Relaxed crystal structures

MgTe (P63/mmc), relaxed in PBEsol:
{"group": "P6_3/mmc", "cell": {"a": 4.18, "c": 6.813}, "sites": [["Mg", "2a", 0, 0, 0], ["Te", "2c", "1/3", "2/3", 0.25]]}
